Relaxed surfaces of Se48Ti24Cu3ZnI (Pm)

Miller indices refer to the conventional cell with roughly a = 6.2 Å, b = 10.7 Å, c = 27.8 Å, beta = 94.2°. A slab's termination, or an adsorbate's site, needn't be the most stable one. Unless it was free, the lattice is the bulk crystal's, which may come from another functional.

A (001) slab (3 Cu, 1 I, 48 Se, 24 Ti and 1 Zn atoms), relaxed in r2SCAN+rVV10 with the first 51 atoms held:
77
Lattice="6.1619 0 0 0 10.6549 0 0 0 39.4218" pbc="T T F"
Cu 0.994 5.327 11.904
Se 0.004 0 13.438
Se 3.077 1.764 13.421
Se 6.126 3.52 13.418
Se 3.074 5.327 13.402
Se 6.126 7.135 13.418
Se 3.077 8.891 13.421
Ti 4.131 0 14.94
Ti 1.061 1.777 14.939
Ti 4.045 3.554 14.947
Ti 0.976 5.327 14.948
Ti 4.045 7.101 14.947
Ti 1.061 8.878 14.939
Se 2.031 0 16.488
Se 5.142 1.81 16.473
Se 2.031 3.564 16.469
Se 5.103 5.327 16.454
Se 2.031 7.091 16.469
Se 5.142 8.845 16.473
Cu 4.102 0 17.972
Se 0.011 0 19.46
Se 3.064 1.805 19.484
Se 0.021 3.555 19.475
Se 3.124 5.327 19.496
Se 0.021 7.099 19.475
Se 3.064 8.85 19.484
Ti 4.075 0 21.02
Ti 0.979 1.752 21.012
Ti 4.177 3.525 20.992
Ti 1.085 5.327 20.954
Ti 4.177 7.129 20.992
Ti 0.979 8.902 21.012
Se 2.038 0 22.533
Se 5.133 1.761 22.547
Se 2.09 3.513 22.529
Se 5.131 5.327 22.543
Se 2.09 7.142 22.529
Se 5.133 8.894 22.547
Zn 1.03 5.327 24.071
Se 3.132 1.74 25.639
Se 0.042 3.498 25.626
Se 3.132 5.327 25.589
Se 0.042 7.157 25.626
Se 3.132 8.915 25.639
Se 0.095 0 25.689
Ti 4.088 3.536 27.108
Ti 4.088 7.119 27.108
Ti 4.257 0 27.18
Ti 1.137 1.746 27.23
Ti 0.993 5.327 27.192
Ti 1.137 8.909 27.23
Se 6.121 0 7.341
Se 3.043 1.781 7.355
Se 6.139 3.556 7.351
Se 3.061 5.327 7.365
Se 6.139 7.099 7.351
Se 3.043 8.874 7.355
Ti 4.058 0 8.868
Ti 0.972 1.756 8.868
Ti 4.104 3.531 8.865
Ti 1.019 5.327 8.864
Ti 4.104 7.124 8.865
Ti 0.972 8.899 8.868
Se 2.014 0 10.391
Se 5.102 1.767 10.395
Se 2.039 3.524 10.403
Se 5.093 5.327 10.404
Se 2.039 7.131 10.403
Se 5.102 8.888 10.395
Se 5.139 5.327 28.64
Se 5.174 1.889 28.698
Se 2.097 3.577 28.687
Se 2.097 7.078 28.687
Se 5.174 8.766 28.698
Se 2.238 0 28.767
Cu 0.038 0 29.663
I 6.11 0 32.103
